Relaxed surfaces of Y5Se2 (C2/c)

Miller indices refer to the conventional cell with roughly a = 16.2 Å, b = 6.5 Å, c = 6.8 Å, beta = 97.6°. A slab's termination, or an adsorbate's site, needn't be the most stable one. Unless it was free, the lattice is the bulk crystal's, which may come from another functional.

A (100) slab with Se2Y3 beyond the crystal's formula (8 Se and 18 Y atoms), relaxed in LDA:
26
Lattice="6.5611 0 0 0 6.8683 0 0 0 28.0971" pbc="T T F"
Y 3.723 2.765 7.85
Y 2.838 6.199 7.85
Se 5.342 0.467 7.932
Se 1.219 3.901 7.932
Y 0.813 1.558 9.554
Y 5.748 4.992 9.554
Y 4.083 0.929 10.571
Y 2.478 4.363 10.571
Se 2.083 2.037 12.222
Se 4.478 5.471 12.222
Y 6.093 3.161 12.467
Y 0.468 6.595 12.467
Y 3.949 0.72 14.049
Y 2.612 4.154 14.049
Y 0.468 1.713 15.63
Y 6.093 5.147 15.63
Se 4.478 2.837 15.875
Se 2.083 6.271 15.875
Y 4.083 0.51 17.526
Y 2.478 3.944 17.526
Y 5.748 3.315 18.543
Y 0.813 6.75 18.543
Se 5.342 0.972 20.165
Y 2.838 2.108 20.247
Se 1.219 4.406 20.165
Y 3.723 5.542 20.247

A (100) slab with Se2Y beyond the crystal's formula (8 Se and 16 Y atoms), relaxed in LDA:
24
Lattice="6.5611 0 0 0 6.8683 0 0 0 26.9195" pbc="T T F"
Y 2.835 2.097 7.993
Y 3.727 5.531 7.993
Se 5.287 0.891 8.058
Se 1.274 4.325 8.058
Y 5.845 3.152 9.515
Y 0.716 6.586 9.515
Y 3.728 0.68 10.939
Y 2.834 4.114 10.939
Se 1.17 1.821 11.358
Se 5.391 5.255 11.358
Y 5.724 2.917 13.023
Y 0.837 6.351 13.023
Y 2.444 2.398 13.897
Y 4.117 5.832 13.897
Se 2.11 0.06 15.561
Se 4.451 3.494 15.561
Y 6.114 1.2 15.981
Y 0.447 4.635 15.981
Y 2.564 2.163 17.405
Y 3.997 5.597 17.405
Se 4.554 0.99 18.862
Y 6.115 3.218 18.926
Se 2.007 4.424 18.862
Y 0.446 6.652 18.926

A (100) slab (16 Se and 40 Y atoms), relaxed in LDA:
56
Lattice="6.8683 0 0 0 13.1222 0 0 0 31.2139" pbc="T T F"
Y 5.189 0.543 7.754
Y 1.755 12.58 7.754
Y 2.819 2.679 9.246
Y 6.254 10.444 9.246
Y 6.151 3.647 9.276
Y 2.717 9.476 9.276
Se 3.874 5.283 9.434
Se 0.44 7.84 9.434
Se 0.414 1.132 9.623
Se 3.848 11.99 9.623
Y 1.543 5.777 11.026
Y 4.977 7.345 11.026
Y 4.959 0.832 11.256
Y 1.525 12.29 11.256
Y 0.923 2.481 12.103
Y 4.37 4.082 12.084
Y 0.936 9.04 12.084
Y 4.357 10.641 12.103
Se 2.04 4.481 13.701
Se 5.474 8.641 13.701
Se 5.468 2.107 13.839
Se 2.034 11.015 13.839
Y 6.609 6.114 13.991
Y 3.175 7.009 13.991
Y 3.138 0.486 14.091
Y 6.572 12.636 14.091
Y 0.72 2.675 15.607
Y 4.154 4.015 15.607
Y 0.72 9.108 15.607
Y 4.154 10.448 15.607
Y 5.169 0.486 17.123
Y 1.735 12.636 17.123
Y 1.698 6.114 17.223
Y 5.132 7.009 17.223
Se 2.839 2.107 17.375
Se 6.273 11.015 17.375
Se 6.268 4.481 17.513
Se 2.833 8.641 17.513
Y 0.516 2.481 19.111
Y 3.938 4.082 19.13
Y 0.504 9.04 19.13
Y 3.951 10.641 19.111
Y 3.349 0.832 19.958
Y 6.783 12.29 19.958
Y 6.765 5.777 20.188
Y 3.33 7.345 20.188
Se 1.026 1.132 21.591
Se 4.46 11.99 21.591
Se 4.434 5.283 21.78
Se 1 7.84 21.78
Y 2.157 3.647 21.938
Y 5.591 9.476 21.938
Y 5.488 2.679 21.968
Y 2.054 10.444 21.968
Y 3.118 0.543 23.46
Y 6.552 12.58 23.46

A (100) slab with Y14 beyond the crystal's formula (4 Se and 24 Y atoms), relaxed in LDA:
28
Lattice="6.5611 0 0 0 6.8683 0 0 0 32.1332" pbc="T T F"
Y 6.289 1.292 8.203
Y 1.216 4.723 8.205
Y 3.001 1.993 9.264
Y 4.506 5.427 9.263
Y 6.462 3.188 10.845
Y 1.042 6.624 10.844
Y 4.465 0.675 11.955
Y 3.038 4.11 11.953
Y 0.988 1.789 13.717
Y 6.513 5.222 13.716
Se 4.918 2.856 13.858
Se 2.583 6.29 13.857
Y 4.542 0.559 15.607
Y 2.959 3.994 15.607
Y 6.239 3.317 16.526
Y 1.261 6.751 16.527
Se 5.863 1.019 18.275
Se 1.636 4.454 18.276
Y 3.231 2.087 18.415
Y 4.267 5.522 18.417
Y 6.315 3.201 20.177
Y 1.181 6.634 20.182
Y 4.319 0.689 21.288
Y 3.177 4.118 21.289
Y 1.214 1.884 22.87
Y 6.27 5.316 22.869
Y 4.485 2.586 23.934
Y 2.999 6.02 23.925
